Relaxed crystal structures

Mg2ZnTe3 (Cc), relaxed in SCAN:
{"group": "Cc", "cell": {"a": 7.742, "b": 13.459, "c": 7.723, "beta": 108.83}, "sites": [["Mg", "4a", -0.0005, 0.0841, -0.001], ["Mg", "4a", 0, 0.253, 0.5], ["Zn", "4a", 0.0002, 0.4201, 0.002], ["Te", "4a", 0.3621, 0.4159, 0.1183], ["Te", "4a", 0.379, 0.2422, 0.6198], ["Te", "4a", 0.3818, 0.077, 0.1371]]}
